Relaxed structures: Al0.9375Ga0.0625As0.375Sb0.625/In0.75Ga0.25As0.875Sb0.125 on In0.75Al0.25As(001)

Each layer is strained to the substrate's lattice, and an alloy is one quasirandom cell.

Bulk Al0.9375Ga0.0625As0.375Sb0.625, strained in its (001) plane (15 Al, 6 As, 1 Ga and 10 Sb atoms), relaxed in r2SCAN+rVV10:
32
Lattice="8.4584 0 0 0 8.4584 0 0 0 11.9248" pbc="T T T"
Al 0.105 4.225 0.642
Al 0.015 0.004 0.737
Al 4.106 4.229 0.805
Al 4.231 0.001 0.903
As 2.084 0.002 2.169
As 6.386 0 2.16
As 2.065 4.228 2.177
Sb 6.374 4.229 2.182
Al 2.096 2.109 3.523
Al 2.095 6.351 3.524
Al 6.357 1.988 3.631
Al 6.357 6.47 3.63
Sb 0.035 2.072 5.157
Sb 4.19 2.074 5.16
Sb 0.032 6.386 5.16
Sb 4.192 6.384 5.161
Al 0.003 4.226 6.655
Al 4.229 4.227 6.705
Al 0.117 0.003 6.779
Al 4.101 0.002 6.822
As 2.075 0 8.269
Sb 6.371 0.001 8.257
Sb 2.083 4.229 8.26
Sb 6.38 4.229 8.265
Al 2.006 2.001 9.725
Al 2.009 6.457 9.726
Ga 6.448 2.109 9.825
Al 6.467 6.35 9.844
As 0.038 2.082 11.242
Sb 4.204 2.081 11.223
Sb 4.2 6.378 11.226
As 0.048 6.377 11.252

Bulk In0.75Ga0.25As0.875Sb0.125, strained in its (001) plane (14 As, 4 Ga, 12 In and 2 Sb atoms), relaxed in r2SCAN+rVV10:
32
Lattice="8.4584 0 0 0 8.4584 0 0 0 12.1806" pbc="T T T"
In 0.106 4.24 0.613
In 4.128 4.251 0.659
Ga 4.2 8.441 0.736
In 0.015 8.452 0.704
As 2.204 0.02 2.194
As 6.245 0.02 2.163
As 2.106 4.199 2.285
Sb 6.356 4.217 2.259
In 2.09 6.362 3.737
In 2.164 2.086 3.844
In 6.381 6.462 3.817
In 6.277 2.007 3.925
As 0.027 6.368 5.331
As 0.022 2.09 5.359
Sb 4.214 6.351 5.51
As 4.187 2.097 5.566
In 0.021 4.243 6.885
In 0.035 8.444 6.903
Ga 4.198 0.061 6.979
Ga 4.213 4.16 6.973
As 6.263 0.015 8.315
As 6.256 4.211 8.346
As 2.21 4.312 8.432
As 2.199 8.38 8.402
In 2.159 2.087 9.873
In 6.295 2.095 9.896
Ga 2.177 6.383 9.853
In 6.293 6.361 9.87
As 0.115 6.368 11.243
As 0.01 2.094 11.332
As 4.123 6.457 11.396
As 4.213 2.001 11.489

A superlattice of the two layers (23 Al, 29 As, 6 Ga, 19 In and 19 Sb atoms), relaxed in r2SCAN:
96
Lattice="8.4584 0 0 0 8.4584 0 0 0 36.151" pbc="T T T"
Al 0.078 4.22 0.72
Al 0.032 0.009 0.844
Al 4.133 4.106 0.812
Al 4.201 0.096 0.915
As 2.102 0.022 2.237
As 6.354 0.023 2.189
As 2.088 4.203 2.189
Sb 6.355 4.208 2.246
Al 2.124 6.337 3.532
Al 2.097 2.119 3.576
Al 6.325 6.482 3.64
Al 6.352 1.977 3.687
Sb 0.031 6.386 5.135
Sb 0.034 2.071 5.191
Sb 4.188 2.075 5.203
Sb 4.189 6.382 5.195
Al -0.001 4.241 6.652
Al 4.23 4.229 6.728
Al 4.094 -0.001 6.847
Al 0.118 8.445 6.78
Sb 2.075 4.232 8.257
Sb 6.386 4.233 8.263
As 2.065 8.454 8.276
Sb 6.374 8.454 8.259
Al 2.001 2.005 9.716
Al 2.005 6.452 9.721
Ga 6.455 2.113 9.812
Al 6.472 6.345 9.838
As 0.039 2.091 11.231
Sb 4.205 2.085 11.2
As 0.049 6.368 11.24
Sb 4.201 6.373 11.198
Al 0.01 0.002 12.621
Al 0.112 4.228 12.568
Al 4.095 4.234 12.703
Al 4.24 8.454 12.786
As 2.083 8.455 14.02
As 6.392 8.451 14.044
As 2.077 4.236 14.103
Sb 6.358 4.236 14.071
Al 2.111 2.07 15.391
Al 2.096 6.393 15.423
Al 6.348 1.991 15.494
Al 6.363 6.468 15.524
Sb 4.196 1.991 17.016
Sb 0.035 2.063 16.969
Sb 0.033 6.397 17.044
Sb 4.198 6.479 17.038
In 4.146 4.227 18.63
In 0.09 4.192 18.688
In 0.016 0.043 18.839
Ga 4.201 0.017 18.761
As 6.221 0.063 20.226
As 2.233 0.035 20.254
As 2.139 4.192 20.288
Sb 6.327 4.188 20.299
In 2.108 6.349 21.758
In 6.366 6.462 21.825
In 2.179 2.105 21.886
In 6.262 2.02 22.005
As 0.025 6.368 23.331
As 0.031 2.095 23.393
Sb 4.218 6.346 23.541
As 4.177 2.102 23.625
In 0.022 4.254 24.902
In 0.041 8.437 24.919
Ga 4.197 0.055 25.01
Ga 4.21 4.165 25.011
As 6.265 0.011 26.332
As 6.257 4.213 26.362
As 2.201 8.376 26.426
As 2.207 4.317 26.454
In 2.167 2.09 27.886
In 6.286 2.097 27.904
Ga 2.181 6.381 27.872
In 6.287 6.356 27.88
As 0.111 6.362 29.231
As 0.007 2.098 29.321
As 4.126 6.448 29.415
As 4.215 2.009 29.514
In 0.108 4.242 30.776
In 0.001 8.448 30.847
In 4.127 4.255 30.883
Ga 4.206 8.435 30.925
As 2.174 0.009 32.331
As 6.267 8.457 32.337
Sb 6.386 4.238 32.447
As 2.075 4.205 32.478
In 2.042 6.388 33.908
In 2.11 2.052 33.983
In 6.434 6.469 34.03
In 6.335 2.002 34.061
As 0.024 2.061 35.598
As 4.194 2.065 35.599
As 0.049 6.395 35.624
Sb 4.196 6.366 35.62
